Relaxed crystal structures

Ba2Al2Se5 (I-42m), relaxed in r2SCAN:
{"group": "I-42m", "cell": {"a": 7.294, "c": 10.374}, "sites": [["Ba", "4c", 0, 0.5, 0], ["Al", "4e", 0, 0, 0.2283], ["Se", "2a", 0, 0, 0], ["Se", "8i", 0.2051, 0.2051, 0.3138]]}

Ba2Al2Se5 (C2/c), relaxed in r2SCAN:
{"group": "C2/c", "cell": {"a": 17.812, "b": 6.852, "c": 11.717, "beta": 129.33}, "sites": [["Ba", "8f", 0.1804, 0.5354, 0.3069], ["Al", "8f", 0.0531, 0.0632, 0.1557], ["Se", "8f", 0.2203, 1.0137, 0.347], ["Se", "8f", 0.9609, 0.7728, 0.0417], ["Se", "4e", 0, 0.2827, 0.25]]}

Ba2Al2Se5 (Pbca), relaxed in r2SCAN:
{"group": "Pbca", "cell": {"a": 13.505, "b": 12.942, "c": 12.05}, "sites": [["Ba", "8c", 0.1935, 1.0247, 0.4993], ["Ba", "8c", 0.1918, 0.7613, 0.2465], ["Al", "8c", 0.0259, 0.0422, 0.2205], ["Al", "8c", 0.0496, 0.2018, 0.9354], ["Se", "8c", 0.199, 1.0215, 0.2321], ["Se", "8c", 0.214, 0.221, -0.0076], ["Se", "8c", 0.94, 0.1221, 0.068], ["Se", "8c", 0.9568, 0.8727, 0.2482], ["Se", "8c", 0.9781, 0.127, 0.3962]]}

Ba2Al2Se5 (C2/c), relaxed in r2SCAN:
{"group": "C2/c", "cell": {"a": 13.94, "b": 6.85, "c": 11.681, "beta": 90.57}, "sites": [["Ba", "8f", 0.8228, 0.5197, 0.1244], ["Al", "8f", 0.946, 0.0524, 0.1029], ["Se", "8f", 0.7809, -0.0049, 0.1275], ["Se", "8f", 0.0386, 0.7667, 0.0761], ["Se", "4e", 0, 0.2698, 0.25]]}

Ba2Al2Se5 (Aea2), relaxed in r2SCAN:
{"group": "Aea2", "cell": {"a": 12.558, "b": 13.661, "c": 6.512}, "sites": [["Ba", "8b", 0.8739, 0.1963, 0.13], ["Al", "8b", 0.1588, 0.0742, 0.1432], ["Se", "4a", 0, 0, -0.0139], ["Se", "8b", 0.1802, 0.0155, 0.486], ["Se", "8b", 0.1264, 0.2449, 0.1292]]}

Ba2Al2Se5 (Pbca), relaxed in r2SCAN:
{"group": "Pbca", "cell": {"a": 14.785, "b": 11.572, "c": 13.166}, "sites": [["Ba", "8c", 0.1812, 0.5258, 0.0166], ["Ba", "8c", 0.142, 0.2453, 0.7652], ["Al", "8c", 0.0196, 0.2133, 0.0343], ["Al", "8c", 0.079, 0.9307, 0.2113], ["Se", "8c", 0.1775, 0.2381, 0.008], ["Se", "8c", 0.2269, 0.9906, 0.2512], ["Se", "8c", 0.9736, 0.0696, 0.1499], ["Se", "8c", 0.9335, 0.2444, 0.8844], ["Se", "8c", 0.9954, 0.3997, 0.1243]]}

Sr2Al2Se5 (Pbca), relaxed in r2SCAN:
{"group": "Pbca", "cell": {"a": 13.157, "b": 12.575, "c": 11.672}, "sites": [["Sr", "8c", 0.1995, 1.0247, 0.4982], ["Sr", "8c", 0.1905, 0.7547, 0.2483], ["Al", "8c", 0.0264, 0.0353, 0.2261], ["Al", "8c", 0.0476, 0.2048, 0.9388], ["Se", "8c", 0.2046, 1.0148, 0.2351], ["Se", "8c", 0.2177, 0.223, -0.0063], ["Se", "8c", 0.9358, 0.116, 0.0709], ["Se", "8c", 0.96, 0.8605, 0.2541], ["Se", "8c", 0.9746, 0.1199, 0.4054]]}

Sr2Al2Se5 (C2/c), relaxed in r2SCAN:
{"group": "C2/c", "cell": {"a": 16.653, "b": 6.67, "c": 11.449, "beta": 127.31}, "sites": [["Sr", "8f", 0.1866, 0.5529, 0.3258], ["Al", "8f", 0.0549, 0.0755, 0.1541], ["Se", "8f", 0.2276, 1.0255, 0.3478], ["Se", "8f", 0.96, 0.7757, 0.0511], ["Se", "4e", 0, 0.3086, 0.25]]}

Ba2Al2Se5 (C2/c), relaxed in r2SCAN+rVV10:
{"group": "C2/c", "cell": {"a": 17.628, "b": 6.789, "c": 11.704, "beta": 129.58}, "sites": [["Ba", "8f", 0.182, 0.5374, 0.3085], ["Al", "8f", 0.0528, 0.0652, 0.1555], ["Se", "8f", 0.222, 0.0173, 0.3493], ["Se", "8f", 0.9593, 0.7721, 0.0413], ["Se", "4e", 0, 0.2878, 0.25]]}

Ba2Al2Se5 (P21/c), relaxed in r2SCAN:
{"group": "P2_1/c", "cell": {"a": 6.723, "b": 12.888, "c": 12.418, "beta": 91.27}, "sites": [["Ba", "2b", 0.5, 0, 0], ["Ba", "2d", 0.5, 0, 0.5], ["Ba", "4e", 0.3967, 0.7612, 0.2526], ["Al", "4e", 0.0395, 0.0397, 0.2301], ["Al", "4e", 0.0882, 0.2257, 0.9421], ["Se", "4e", 0.3872, 0.0228, 0.2466], ["Se", "4e", 0.4212, 0.2521, 0.9961], ["Se", "4e", 0.9025, 0.1335, 0.0767], ["Se", "4e", 0.8995, 0.8674, 0.2267], ["Se", "4e", 0.9132, 0.1146, 0.3958]]}

Ba2Al2Se5 (C2/c), relaxed in r2SCAN+rVV10:
{"group": "C2/c", "cell": {"a": 16.015, "b": 15.278, "c": 8.898, "beta": 106.33}, "sites": [["Ba", "8f", 0.1492, 0.1354, 0.3936], ["Ba", "8f", 0.1494, 0.4236, 0.106], ["Al", "8f", 0.0721, 0.3044, 0.6199], ["Al", "8f", 0.1051, 0.1224, 0.9161], ["Se", "4e", 0, 0.5939, 0.25], ["Se", "4e", 0, 0.9726, 0.25], ["Se", "8f", 0.0408, 0.2224, 0.0581], ["Se", "8f", 0.1375, 0.3762, 0.4541], ["Se", "8f", 0.181, 0.2118, 0.7746], ["Se", "8f", 0.2117, 0.0429, 0.1003]]}
